Relaxed structures: P-3m1 Nd2O3(01-11) on Fd-3m Si(111)

2 cells of Nd2O3(01-11) on 4 of Si(111), with [2-1-10] along [10-1]; the film is strained by +0.0% and −2.8% in the plane and +2.1% along its normal. The learned potential PET-MAD placed the film on the substrate, for up to three pairs of terminations. DFT then relaxed up to 6 Å on each side of the interface, with the rest of the substrate held and the rest of the film rigid, and the same atoms of each slab alone.

The interface (4 H, 28 Nd, 42 O and 64 Si atoms), relaxed in r2SCAN+rVV10:
138
Lattice="3.8403 0 0 0 13.3032 0 0 0 60.48" pbc="T T F"
H 0.012 0.006 7.129
H 1.932 3.332 7.129
H 0.012 6.657 7.129
H 1.932 9.983 7.129
Si 0.009 0.004 8.623
Si 1.929 3.33 8.623
Si 0.009 6.655 8.623
Si 1.929 9.981 8.623
Si 1.928 1.111 9.379
Si 0.008 4.437 9.379
Si 1.928 7.763 9.379
Si 0.008 11.088 9.379
Si 1.929 1.112 11.728
Si 0.009 4.438 11.728
Si 1.929 7.764 11.728
Si 0.009 11.09 11.728
Si 0.01 2.22 12.507
Si 1.93 5.546 12.507
Si 0.01 8.872 12.507
Si 1.93 12.198 12.507
Si 0 2.217 14.854
Si 1.92 5.543 14.854
Si 0 8.869 14.854
Si 1.92 12.195 14.854
Si 0 0 15.638
Si 1.92 3.326 15.638
Si 0 6.652 15.638
Si 1.92 9.977 15.638
Si 0 0 17.989
Si 1.92 3.326 17.989
Si 0 6.652 17.989
Si 1.92 9.977 17.989
Si 1.92 1.109 18.773
Si 0 4.434 18.773
Si 1.92 7.76 18.773
Si 0 11.086 18.773
Si 1.92 1.109 21.125
Si 0 4.434 21.125
Si 1.92 7.76 21.125
Si 0 11.086 21.125
Si 0 2.217 21.909
Si 1.92 5.543 21.909
Si 0 8.869 21.909
Si 1.92 12.195 21.909
Si 0 2.217 24.261
Si 1.92 5.543 24.261
Si 0 8.869 24.261
Si 1.92 12.195 24.261
Si 0 0 25.045
Si 1.92 3.326 25.045
Si 0 6.652 25.045
Si 1.92 9.977 25.045
Si 3.832 0.002 27.404
Si 1.868 3.325 27.392
Si 0.006 6.658 27.404
Si 1.97 9.98 27.391
Si 1.902 1.115 28.189
Si 3.775 4.435 28.184
Si 1.936 7.771 28.191
Si 0.062 11.084 28.187
Si 1.885 1.171 30.538
Si 3.679 4.372 30.543
Si 1.953 7.822 30.539
Si 0.159 11.024 30.545
Si 1.719 5.587 31.256
Si 2.118 12.239 31.256
Si 3.783 2.185 31.516
Si 0.055 8.838 31.516
O 1.521 5.633 32.937
O 2.316 12.284 32.937
Nd 3.383 4.454 33.976
Nd 0.453 11.106 33.976
Nd 2.423 1.053 34.25
Nd 1.412 7.704 34.251
O 1.42 3.113 34.541
O 2.416 9.765 34.541
O 3.31 6.641 34.901
O 0.525 13.292 34.9
O 3.165 4.298 36.288
O 0.67 10.95 36.288
O 2.665 1.285 36.888
O 1.17 7.936 36.888
Nd 1.247 3.233 36.964
Nd 2.588 9.885 36.964
Nd 3.113 6.353 37.276
Nd 0.722 13.005 37.276
O 1.17 5.302 38.128
O 2.665 11.954 38.128
O 0.956 2.587 39.225
O 2.876 9.239 39.225
Nd 2.877 1.425 39.948
Nd 0.957 8.077 39.948
O 2.877 6.389 40.138
O 0.957 13.041 40.138
Nd 0.959 4.701 40.327
Nd 2.879 11.353 40.327
O 2.88 3.543 41.054
O 0.959 10.194 41.054
O 2.876 1.017 42.194
O 0.956 7.668 42.194
Nd 2.877 6.507 42.917
Nd 0.957 13.158 42.917
O 0.957 4.819 43.107
O 2.877 11.47 43.107
Nd 2.879 3.131 43.296
Nd 0.959 9.783 43.296
O 0.959 1.972 44.023
O 2.88 8.624 44.023
O 2.876 6.098 45.163
O 0.956 12.749 45.163
Nd 0.957 4.936 45.887
Nd 2.877 11.588 45.887
O 2.877 3.248 46.076
O 0.957 9.9 46.076
Nd 0.959 1.561 46.265
Nd 2.879 8.212 46.265
O 2.88 0.402 46.993
O 0.959 7.053 46.993
O 0.955 4.43 48.171
O 2.875 11.082 48.171
Nd 2.875 3.307 48.934
Nd 0.954 9.958 48.934
O 0.956 1.597 49.283
O 2.876 8.248 49.283
Nd 0.955 6.497 49.372
Nd 2.875 13.148 49.372
O 2.877 5.353 50.112
O 0.957 12.005 50.112
O 2.875 2.856 51.2
O 0.955 9.508 51.2
Nd 0.954 1.732 51.925
Nd 2.874 8.383 51.925
O 2.87 0.048 52.058
O 0.95 6.699 52.058
Nd 2.876 4.856 52.443
Nd 0.956 11.508 52.443
O 0.956 3.69 53.111
O 2.876 10.341 53.111

The strained slab of P-3m1 Nd2O3(01-11) alone (28 Nd and 42 O atoms), relaxed in r2SCAN+rVV10:
70
Lattice="3.8403 0 0 0 13.3032 0 0 0 33.6" pbc="T T F"
O 0.955 5.919 6.991
O 2.877 12.57 6.991
Nd 2.875 4.816 7.669
Nd 0.957 11.468 7.669
O 0.957 2.918 8.029
O 2.875 9.57 8.029
Nd 2.877 1.228 8.18
Nd 0.956 7.879 8.18
O 0.957 0.14 8.86
O 2.876 6.792 8.86
O 2.876 4.269 9.922
O 0.956 10.921 9.922
Nd 0.956 3.158 10.617
Nd 2.876 9.809 10.617
O 2.877 1.38 10.737
O 0.956 8.031 10.738
Nd 2.876 6.298 11.075
Nd 0.956 12.949 11.075
O 0.956 5.226 11.804
O 2.876 11.878 11.804
O 0.955 2.58 12.916
O 2.875 9.232 12.916
Nd 2.876 1.419 13.639
Nd 0.956 8.07 13.639
O 2.876 6.382 13.829
O 0.956 13.034 13.829
Nd 0.958 4.694 14.018
Nd 2.878 11.346 14.018
O 2.879 3.536 14.745
O 0.959 10.187 14.745
O 2.875 1.01 15.885
O 0.955 7.661 15.885
Nd 2.876 6.5 16.609
Nd 0.956 13.151 16.609
O 0.956 4.811 16.798
O 2.876 11.463 16.798
Nd 2.878 3.124 16.987
Nd 0.958 9.776 16.987
O 0.959 1.965 17.715
O 2.879 8.617 17.715
O 2.875 6.091 18.855
O 0.955 12.742 18.855
Nd 0.956 4.929 19.578
Nd 2.876 11.581 19.578
O 2.876 3.241 19.767
O 0.956 9.893 19.767
Nd 0.958 1.554 19.956
Nd 2.878 8.205 19.956
O 2.879 0.395 20.684
O 0.959 7.046 20.684
O 0.954 4.423 21.862
O 2.874 11.075 21.862
Nd 2.874 3.3 22.625
Nd 0.954 9.951 22.625
O 0.955 1.59 22.974
O 2.875 8.241 22.974
Nd 0.954 6.49 23.063
Nd 2.874 13.141 23.063
O 2.876 5.346 23.803
O 0.956 11.998 23.803
O 2.874 2.849 24.892
O 0.954 9.501 24.892
Nd 0.953 1.725 25.617
Nd 2.873 8.376 25.617
O 2.869 0.041 25.75
O 0.949 6.692 25.75
Nd 2.875 4.849 26.134
Nd 0.955 11.501 26.134
O 0.955 3.683 26.802
O 2.875 10.334 26.802
